Relaxed point defects in YRuO3 (Pnma)

Each is one defect in a periodic cell, named by the atoms that it adds and removes. Nearby atoms may have rearranged, and its site needn't be the most stable one. Unless it was free, the lattice is the bulk crystal's, which may come from another functional.

One interstitial O atom (O49Ru16Y16), relaxed in r2SCAN with the lattice free:
81
Lattice="-0.0779 0 -10.43 5.8237 -7.5309 -5.1725 -11.5696 0 20.775" pbc="T T T"
O 4.671 -7.148 -13.915
Y 3.28 -5.675 -10.259
O 0.297 -1.881 -9.73
O 1.778 -4.181 -9.503
O 4.61 -7.077 -8.67
Y -0.49 -1.881 -7.626
O 2.615 -5.712 -7.229
O 1.065 -3.338 -6.838
O -1.875 -0.417 -6.145
O -0.419 -5.587 -5.857
Ru -0.041 -7.479 -5.246
Ru -0.053 -3.743 -5.164
Ru -0.053 -0.019 -5.164
Y 3.356 -5.7 -5.102
O 0.346 -1.881 -4.487
O 1.798 -7.115 -4.253
O 1.797 -4.218 -4.257
O -1.111 -7.12 -3.559
O -2.316 -1.881 -3.624
O -1.214 -4.216 -3.497
Y 0.438 -5.632 -2.776
Ru -3.02 -0.15 -2.656
Ru 2.914 -7.501 -2.553
Y -0.49 -1.881 -2.355
O -3.897 -1.881 -2.095
O 2.561 -5.625 -1.924
O 1.115 -3.31 -1.661
O -1.838 -3.311 -0.892
O -1.838 -0.451 -0.892
O -0.335 -5.629 -0.698
Ru 0.02 -3.754 0.008
Y -2.467 -5.594 0.071
Y -3.269 -1.881 0.052
O 1.798 -7.12 0.882
O -4.025 -4.179 0.919
O -1.144 -6.973 1.572
O -1.075 -4.145 1.688
O -2.549 -1.881 2.098
Y 0.486 -5.588 2.421
Ru -2.888 -7.53 2.562
Ru -2.91 -3.792 2.619
Y -6.311 -1.881 2.658
O -3.263 -5.668 3.248
O -4.764 -3.332 3.469
O -4.764 -0.43 3.469
O -7.676 -0.427 4.19
O -1.797 -3.346 4.285
O -6.159 -5.664 4.474
Y -3.402 -1.881 4.945
Ru -5.86 -3.761 5.139
Ru -5.86 -0.001 5.139
Y -2.466 -5.619 5.343
O -5.531 -1.881 5.812
O -3.968 -7.112 6.099
O -4.026 -4.174 6.055
O -6.968 -4.32 6.744
O -8.307 -1.881 7.073
Y -5.338 -5.706 7.593
Ru -8.712 -3.764 7.734
Ru -2.86 -7.521 7.782
Ru -2.942 -3.612 7.774
Y -6.154 -1.881 7.963
O -3.131 -5.581 8.374
O -4.913 -3.737 8.593
O -4.913 -0.026 8.593
O -10.533 -0.453 8.684
O -7.591 -3.338 9.407
O -7.591 -0.424 9.407
O -6.164 -5.706 9.746
Y -9.16 -1.881 10.18
Ru -5.786 -3.815 10.356
Ru -11.628 -0.008 10.353
O -5.429 -1.881 10.914
O -3.949 -7.075 11.345
O -6.857 -4.174 12.044
O -8.368 -1.881 12.298
Y -5.308 -5.661 12.826
Ru -8.683 -3.773 12.954
O -10.505 -0.425 13.937
O -7.598 -3.336 14.62
Y -9.118 -1.881 15.444
